Relaxed structures: P63/mmc Sr(0001) on P63/mmc MoSe2(0001)

4 cells of Sr(0001) on 7 of MoSe2(0001), with [1-210] along [5-4-10]; the film is strained by +2.4% and +2.4% in the plane and −0.9% along its normal. The learned potential PET-MAD placed the film on the substrate, for up to three pairs of terminations. DFT then relaxed up to 6 Å on each side of the interface, with the rest of the substrate held and the rest of the film rigid, and the same atoms of each slab alone.

The interface (Mo28Se56Sr16), relaxed in r2SCAN+rVV10:
100
Lattice="-1.655 8.5995 0 -6.6199 -5.733 0 0 0 50.4" pbc="T T F"
Se -6.615 -1.911 7.192
Se -3.305 -1.911 7.192
Se -4.96 0.955 7.192
Se -1.65 0.955 7.192
Se -6.615 3.822 7.192
Se -3.305 3.822 7.192
Se -1.65 6.688 7.192
Mo -6.617 -3.823 8.846
Mo -4.962 -0.956 8.846
Mo -1.652 -0.956 8.846
Mo -6.617 1.91 8.846
Mo -3.307 1.91 8.846
Mo -4.962 4.777 8.846
Mo -1.652 4.777 8.846
Se -6.617 -1.912 10.495
Se -3.307 -1.912 10.495
Se -4.962 0.954 10.495
Se -1.653 0.954 10.495
Se -6.617 3.821 10.495
Se -3.308 3.821 10.495
Se -1.653 6.687 10.495
Se -6.62 -3.822 13.78
Se -4.965 -0.955 13.78
Se -1.655 -0.956 13.78
Se -6.62 1.911 13.78
Se -3.31 1.911 13.78
Se -4.965 4.777 13.78
Se -1.655 4.777 13.78
Mo -6.62 -1.911 15.439
Mo -3.31 -1.911 15.439
Mo -4.965 0.956 15.439
Mo -1.655 0.955 15.439
Mo -6.62 3.822 15.439
Mo -3.31 3.822 15.439
Mo -1.655 6.689 15.439
Se -6.62 -3.822 17.099
Se -4.965 -0.955 17.099
Se -1.655 -0.956 17.099
Se -6.62 1.911 17.099
Se -3.31 1.911 17.099
Se -4.965 4.777 17.099
Se -1.655 4.777 17.099
Se -6.62 -1.911 20.343
Se -3.31 -1.911 20.343
Se -4.965 0.956 20.343
Se -1.655 0.955 20.343
Se -6.62 3.822 20.343
Se -3.31 3.822 20.343
Se -1.655 6.689 20.343
Mo -6.62 -3.822 22.002
Mo -4.965 -0.955 22.002
Mo -1.655 -0.956 22.002
Mo -6.62 1.911 22.002
Mo -3.31 1.911 22.002
Mo -4.965 4.777 22.002
Mo -1.655 4.777 22.002
Se -6.62 -1.911 23.662
Se -3.31 -1.911 23.662
Se -4.965 0.956 23.662
Se -1.655 0.955 23.662
Se -6.62 3.822 23.662
Se -3.31 3.822 23.662
Se -1.655 6.689 23.662
Se -6.592 -3.819 26.904
Se -4.986 -0.934 26.89
Se -1.623 -0.935 26.896
Se -6.609 1.91 26.92
Se -3.314 1.897 26.889
Se -4.957 4.752 26.883
Se -1.659 4.802 26.898
Mo -6.643 -1.904 28.548
Mo -3.306 -1.911 28.507
Mo -1.647 0.99 28.549
Mo -3.293 3.795 28.544
Mo -4.966 0.971 28.581
Mo -6.599 3.802 28.576
Mo -1.631 6.705 28.581
Se -4.967 -1.012 30.183
Se -1.703 -0.916 30.18
Se -4.897 4.802 30.178
Se -6.591 -3.818 30.274
Se -3.301 1.907 30.289
Se -1.658 4.788 30.277
Se -6.606 1.913 30.369
Sr -1.578 2.898 32.83
Sr -2.208 6.953 32.837
Sr -4.755 0.297 32.863
Sr -6.002 4.323 32.907
Sr -6.588 -4.781 36.319
Sr -3.204 -1.867 36.255
Sr -7.273 -0.457 36.305
Sr -4.059 2.509 36.318
Sr -4.857 0.073 39.768
Sr -1.547 2.939 39.768
Sr -5.685 4.373 39.768
Sr -2.375 7.239 39.768
Sr -6.511 -4.704 43.187
Sr -3.201 -1.837 43.187
Sr -7.339 -0.404 43.187
Sr -4.029 2.462 43.187

The strained slab of P63/mmc Sr(0001) alone (Sr16), relaxed in r2SCAN+rVV10:
16
Lattice="-1.655 8.5995 0 -6.6199 -5.733 0 0 0 24" pbc="T T F"
Sr -4.841 0.046 6.841
Sr -1.531 2.913 6.841
Sr -5.669 4.346 6.841
Sr -2.359 7.212 6.841
Sr -6.497 -4.731 10.258
Sr -3.188 -1.865 10.258
Sr -7.325 -0.431 10.258
Sr -4.015 2.435 10.258
Sr -4.845 0.047 13.74
Sr -1.535 2.914 13.74
Sr -5.672 4.347 13.74
Sr -2.362 7.213 13.74
Sr -6.499 -4.73 17.159
Sr -3.189 -1.863 17.159
Sr -7.326 -0.43 17.159
Sr -4.016 2.437 17.159
